Relaxed surfaces of NbVCr (Imma)

Miller indices refer to the conventional cell with roughly a = 4.9 Å, b = 5.0 Å, c = 7.0 Å. A slab's termination, or an adsorbate's site, needn't be the most stable one. Unless it was free, the lattice is the bulk crystal's, which may come from another functional.

A (011) slab (6 Cr, 6 Nb and 6 V atoms, net moment 1.8 μB), relaxed in r2SCAN with the first 6 atoms held:
18
Lattice="4.9138 0 0 2.4569 4.3109 0 0 0 25.5179" pbc="T T F"
Cr 1.228 0.683 11.479
Cr 3.685 0.683 11.479
V 2.457 2.838 11.479
Nb 4.914 2.805 13.007
V 2.457 1.366 13.523
Nb 2.457 4.238 14.039
V 4.91 1.423 7.397
Cr 6.124 3.547 7.386
Cr 3.708 3.555 7.386
Nb 2.458 1.419 8.916
V 4.915 0.035 9.465
Nb 4.915 2.842 9.969
Cr 1.225 2.06 15.569
Cr 3.686 2.061 15.57
V 4.912 4.2 15.576
Nb 2.454 4.21 17.013
V 4.905 2.755 17.763
Nb 2.451 1.339 17.943

A (101) slab (6 Cr, 6 Nb and 6 V atoms, net moment 0.7 μB), relaxed in r2SCAN with the first 6 atoms held:
18
Lattice="4.9618 0 0 -2.4033 4.341 0 0 0 25.3303" pbc="T T F"
Nb -1.187 2.162 11.411
Cr 1.264 0.717 11.909
Nb 1.313 3.613 12.406
Cr 0.048 1.434 13.919
V 2.529 1.434 13.919
V -1.154 3.605 13.919
Nb 1.277 0.71 7.553
Cr 1.303 3.619 7.701
Nb -1.189 2.163 8.435
Cr 2.476 0.003 9.905
V 1.286 2.168 9.895
V -2.397 4.336 9.895
Nb 1.326 3.605 15.434
Cr -1.156 2.144 15.927
Nb 1.255 0.723 16.445
V 3.68 0.747 17.918
V 0.005 2.93 17.918
Cr 2.443 2.947 17.982

A (121) slab (10 Cr, 10 Nb and 10 V atoms, net moment 0.1 μB), relaxed in r2SCAN with the first 11 atoms held:
30
Lattice="4.9618 0 0 -2.4629 8.1759 0 0 0 24.6516" pbc="T T F"
V 0 0 10.592
Cr -1.231 4.088 10.592
V 1.249 4.088 10.592
Nb 2.495 1.49 10.857
Cr 2.514 5.936 11.66
Nb 0.034 2.207 12.463
V 2.529 3.697 12.727
V -1.184 7.785 12.727
Cr 1.297 7.785 12.727
Nb 0.062 5.187 12.992
Cr 2.544 1.457 13.795
Cr -0.009 6.651 7.338
Nb 2.45 3.023 8.299
Cr 1.32 0.438 8.423
V -0.035 4.386 8.377
V 3.753 0.488 8.459
Nb 2.485 5.931 8.816
Cr -0.009 2.259 9.526
Nb 0.033 6.672 10.333
Nb 2.543 5.887 14.589
Cr 1.332 3.282 14.83
V 3.835 3.305 14.863
V 0.101 7.381 14.899
Nb 0.061 0.732 15.077
Cr 0.094 5.124 16.001
Nb 2.547 1.496 16.561
V 0.091 2.747 17.098
Nb 2.548 4.339 17.082
V 1.301 6.99 17.104
Cr -1.28 7.205 17.083

A (110) slab (6 Cr, 6 Nb and 6 V atoms, net moment 0.9 μB), relaxed in r2SCAN with the first 6 atoms held:
18
Lattice="4.9618 0 0 0.0298 4.9618 0 0 0 24.4544" pbc="T T F"
Nb 3.774 0.041 10.908
Cr 0.078 2.543 11.787
V 2.559 2.543 11.787
Nb 1.313 0.084 12.667
Cr 3.823 1.334 13.546
V 3.838 3.815 13.546
Nb 1.323 2.533 7.653
Cr 2.515 0.032 8.176
V 4.954 0.017 8.238
Nb 3.78 2.52 9.192
V 1.276 1.259 10.044
Cr 1.288 3.743 10.058
Nb 1.349 2.55 14.414
Cr 2.599 0.133 15.311
V 0.108 0.123 15.354
Nb 3.871 2.607 16.111
V 1.48 1.302 17.076
Cr 1.392 3.606 17.101

A (103) slab (10 Cr, 10 Nb and 10 V atoms, net moment 2.5 μB), relaxed in r2SCAN with the first 11 atoms held:
30
Lattice="5.0389 0 0 -2.5194 8.1586 0 0 0 24.5316" pbc="T T F"
Cr -1.26 6.299 10.821
Nb 3.779 1.848 11.604
Cr 1.26 0.36 11.875
V 0 4.439 11.875
V 2.519 4.439 11.875
Nb 1.26 7.03 12.146
Cr 1.26 2.58 12.928
Nb -1.26 6.288 13.71
V 0 0.72 13.981
V 2.519 0.72 13.981
Cr 1.26 4.799 13.981
Nb 1.26 1.138 7.525
Cr 1.26 7.666 7.518
V 0.073 3.697 7.692
V 2.447 3.697 7.692
Nb -1.26 6.323 8.113
Cr 3.779 1.853 8.653
Nb 1.26 5.545 9.527
Cr 3.779 4.062 9.73
V 0.002 0.005 9.778
V 2.517 0.005 9.778
Nb 1.26 2.583 10.051
Nb 3.779 3.326 14.239
Cr 1.26 7.032 15.057
Nb 1.26 2.579 15.74
V -0.009 5.238 16.1
V 2.528 5.238 16.1
Cr 3.779 1.06 16.21
Nb -1.26 7.861 16.263
Cr 3.779 3.25 17.263

A (112) slab (10 Cr, 10 Nb and 10 V atoms, net moment 0.1 μB), relaxed in r2SCAN with the first 12 atoms held:
30
Lattice="4.9618 0 0 -0.1254 7.037 0 0 0 25.9483" pbc="T T F"
Cr 1.231 1.693 11.111
V 3.712 1.693 11.111
Nb -0.062 4.332 11.117
Nb 2.4 6.092 11.105
Cr 2.448 3.431 12.351
V -0.096 6.949 12.351
Nb 2.496 0.77 13.597
Nb -0.004 2.529 13.585
V 1.184 5.168 13.591
Cr 3.665 5.168 13.591
V 2.463 3.387 14.831
Cr -0.081 6.905 14.831
Cr 2.497 3.173 7.254
V 4.881 0.24 7.411
V 1.151 5.239 8.541
Cr 3.637 5.204 8.545
Nb 2.475 0.818 8.734
Nb -0.043 2.58 8.697
V 2.396 3.46 9.842
Cr -0.085 6.99 9.822
Cr 1.253 1.602 16.033
V 3.746 1.605 16.048
Nb -0.026 4.254 16.106
Nb 2.418 6.026 16.094
Cr 2.448 3.33 17.384
V -0.052 6.901 17.377
Nb 2.507 0.787 18.42
Nb 0.013 2.415 18.422
V 1.186 5.06 18.582
Cr 3.668 5.084 18.602

A (100) slab (10 Cr, 10 Nb and 10 V atoms, net moment 1 μB), relaxed in r2SCAN with the first 12 atoms held:
30
Lattice="5.0389 0 0 0 6.996 0 0 0 25.8361" pbc="T T F"
V 0 0 11.075
V 2.519 0 11.075
Nb 1.26 2.632 11.075
Nb 3.779 4.364 11.075
Cr 3.779 1.749 12.304
Cr 1.26 5.247 12.304
Nb 1.26 0.866 13.532
V 0 3.498 13.532
V 2.519 3.498 13.532
Nb 3.779 6.13 13.532
Cr 3.779 1.749 14.761
Cr 1.26 5.247 14.761
Cr 3.779 1.471 7.198
Cr 1.26 5.527 7.255
V 2.565 3.461 8.594
V 4.994 3.461 8.594
Nb 1.26 0.914 8.702
Nb 3.779 6.15 8.699
Cr 1.26 5.222 9.802
Cr 3.779 1.743 9.859
Nb 1.26 2.638 16.018
Nb 3.779 4.357 16.019
V 0 6.995 15.986
V 2.519 6.995 15.986
Cr 3.779 1.755 17.252
Cr 1.26 5.235 17.252
Nb 1.26 0.811 18.344
Nb 3.779 6.181 18.345
V 0.001 3.496 18.391
V 2.519 3.496 18.391

A (013) slab (10 Cr, 10 Nb and 10 V atoms, net moment 1.8 μB), relaxed in r2SCAN with the first 11 atoms held:
30
Lattice="4.9138 0 0 2.4569 8.3285 0 0 0 24.5602" pbc="T T F"
V 2.457 3.756 10.565
Cr 3.685 7.92 10.565
Cr 6.142 7.92 10.565
Nb 4.914 5.263 10.821
V 2.457 1.469 11.623
Nb 2.457 6.004 12.424
Cr 1.228 3.347 12.681
Cr 3.685 3.347 12.681
V 4.914 7.511 12.681
Nb 4.914 0.69 12.938
V 4.914 5.225 13.739
V 5.026 1.988 7.368
Cr 6.081 4.108 8.32
Nb 4.94 6.865 8.291
V 0.04 0.017 8.387
Cr 3.706 4.179 8.367
Nb 2.49 1.432 8.779
V 2.436 6.08 9.485
Nb 4.925 2.214 10.298
Nb 2.462 1.399 14.527
V 4.916 2.925 14.796
Cr 3.666 7.101 14.79
Cr 6.157 7.098 14.779
Nb 2.46 4.489 15.012
V 4.925 0.616 15.899
Nb 4.934 5.253 16.498
Cr 3.679 2.601 17.021
V 2.472 6.52 16.98
Nb 4.949 8.123 17
Cr 1.316 2.722 17.054

A (010) slab (10 Cr, 10 Nb and 10 V atoms, net moment 4.2 μB), relaxed in r2SCAN with the first 12 atoms held:
30
Lattice="4.9138 0 0 0 6.996 0 0 0 26.1174" pbc="T T F"
Nb 2.457 0.866 11.169
Nb 0 2.632 11.169
Cr 1.228 5.247 11.169
Cr 3.685 5.247 11.169
V 0 0 12.429
V 2.457 3.498 12.429
Cr 1.228 1.749 13.689
Cr 3.685 1.749 13.689
Nb 0 4.364 13.689
Nb 2.457 6.13 13.689
V 0 0 14.948
V 2.457 3.498 14.948
V 2.342 3.862 7.345
V 0.115 6.632 7.345
Cr 1.228 1.749 8.546
Cr 3.685 1.749 8.582
Nb 4.897 4.38 8.721
Nb 2.474 6.114 8.721
V 2.447 3.543 9.838
V 0.01 6.951 9.838
Nb 2.456 0.846 16.21
Nb 0.001 2.652 16.21
Cr 1.228 5.247 16.165
Cr 3.685 5.247 16.166
V 2.458 3.592 17.517
V 4.913 6.902 17.517
Nb 0.003 4.427 18.581
Nb 2.454 6.067 18.581
Cr 1.228 1.749 18.841
Cr 3.685 1.749 18.845

A (001) slab (12 Cr, 12 Nb and 12 V atoms, net moment 6 μB), relaxed in r2SCAN:
36
Lattice="5.0389 0 0 0 9.8276 0 0 0 25.274" pbc="T T F"
V 0.045 0.152 7.513
V 2.474 0.152 7.513
Nb 1.26 2.505 8.389
Nb 1.26 7.451 8.397
Cr 3.779 3.743 9.014
Cr 3.779 6.157 8.982
Cr 3.779 8.64 9.129
Cr 3.779 1.305 9.172
Nb 1.26 4.923 10.033
Nb 1.26 0.02 10.071
V 0.006 2.466 10.909
V 2.513 2.466 10.909
V 0.007 7.378 10.9
V 2.512 7.378 10.9
Nb 3.779 4.912 11.739
Nb 3.779 0.011 11.779
Cr 1.26 3.685 12.637
Cr 1.26 6.125 12.601
Cr 1.26 8.599 12.637
Cr 1.26 1.246 12.673
Nb 3.779 2.459 13.535
Nb 3.779 7.36 13.495
V 0.006 4.905 14.365
V 2.513 4.905 14.365
V 0.007 9.821 14.374
V 2.512 9.821 14.374
Nb 1.26 2.448 15.241
Nb 1.26 7.351 15.203
Cr 3.779 6.065 16.102
Cr 3.779 8.559 16.145
Cr 3.779 1.214 16.292
Cr 3.779 3.627 16.26
Nb 1.26 4.866 16.885
Nb 1.26 9.747 16.877
V 0.045 7.219 17.761
V 2.474 7.219 17.761

A (211) slab (20 Cr, 20 Nb and 20 V atoms, net moment 5.3 μB), relaxed in r2SCAN:
60
Lattice="4.9618 0 0 0.2149 16.5772 0 0 0 25.3097" pbc="T T F"
V 3.898 14.447 7.365
V 4.907 0.038 8.308
Nb 3.806 2.792 8.284
Cr 1.331 4.434 8.292
V 2.439 8.241 8.29
Nb 1.397 10.974 8.28
Cr 2.504 0.022 8.432
Cr 3.89 12.439 8.366
Cr 5.03 8.253 8.48
Nb 1.44 13.909 8.75
Nb 3.85 5.654 8.894
V 1.237 1.995 9.427
V 3.793 10.201 9.469
Nb 3.946 14.729 10.234
Nb 1.376 6.452 10.363
Cr 1.448 16.244 10.521
Cr 0.076 3.819 10.58
V 2.545 3.811 10.566
Cr 3.815 7.947 10.577
V 0.168 12.079 10.561
Cr 2.645 12.079 10.583
Nb 3.761 1.204 10.761
Nb 1.378 9.478 10.829
V 1.476 13.986 11.576
V 3.854 5.692 11.664
Nb 1.303 1.952 12.346
Nb 3.893 10.233 12.402
Cr 0.265 15.882 12.606
V 2.744 15.883 12.605
Cr 3.823 3.448 12.655
V 0.155 7.59 12.705
Cr 2.633 7.591 12.703
Cr 1.449 11.736 12.655
Nb 3.968 13.239 12.908
Nb 1.381 4.943 12.964
V 3.792 1.203 13.645
V 1.423 9.486 13.733
Nb 3.885 5.691 14.548
Nb 1.52 13.994 14.481
V 0.138 3.084 14.744
Cr 2.608 3.076 14.73
Cr 0.254 11.393 14.727
V 2.731 11.393 14.749
Cr 4.046 15.525 14.732
Cr 1.451 7.229 14.789
Nb 1.308 0.444 14.947
Nb 3.915 8.744 15.075
V 4.067 13.272 15.84
V 1.447 4.9 15.882
Nb 3.796 1.241 16.416
Nb 1.459 9.564 16.559
Cr 2.831 15.219 16.829
Cr 0.18 6.874 16.878
Cr 3.971 11.033 16.943
Cr 1.353 2.461 17.018
Nb 3.84 4.103 17.026
V 2.739 6.857 17.002
Nb 1.502 12.498 17.03
V 0.46 15.231 17.02
V 3.962 9.025 17.945

A (031) slab (14 Cr, 14 Nb and 14 V atoms, net moment 4.4 μB), relaxed in r2SCAN with the first 14 atoms held:
42
Lattice="4.9138 0 0 2.4569 10.7922 0 0 0 25.602" pbc="T T F"
Nb 4.914 3.949 11.267
V 2.457 10.204 11.473
Nb 2.457 5.667 11.679
V 2.457 2.813 12.29
Cr 3.685 8.209 12.29
Cr 6.142 8.209 12.29
Nb 4.914 10.752 12.9
V 4.914 6.215 13.106
Nb 4.914 1.677 13.312
Cr 1.228 4.22 13.923
Cr 3.685 4.22 13.923
V 2.457 9.616 13.923
Nb 2.457 6.762 14.533
V 2.457 2.225 14.739
Cr 3.738 9.534 7.283
Cr 6.121 9.493 7.34
V 2.409 3.989 7.377
Nb 2.435 1.203 8.131
V 4.988 7.285 8.158
Nb 4.909 2.845 8.518
V 4.881 0.104 9.001
Cr 3.677 5.375 9.025
Cr 1.232 5.355 9.057
Nb 2.461 7.94 9.63
V 2.449 3.394 9.833
Nb 4.91 9.676 10.053
V 4.925 6.827 10.629
Cr 1.223 1.412 10.687
Cr 3.676 1.417 10.682
Nb 4.904 8.516 14.954
Cr 1.247 0.256 15.511
Cr 3.685 0.251 15.527
V 4.896 5.566 15.637
Nb 4.926 2.73 16.071
V 2.456 9.084 16.44
Nb 2.465 4.484 16.481
V 2.484 1.762 17.311
Cr 6.144 7.003 17.302
Cr 3.706 7.059 17.342
Nb 4.901 9.744 17.655
Nb 4.96 0.537 17.942
V 4.981 4.478 17.991
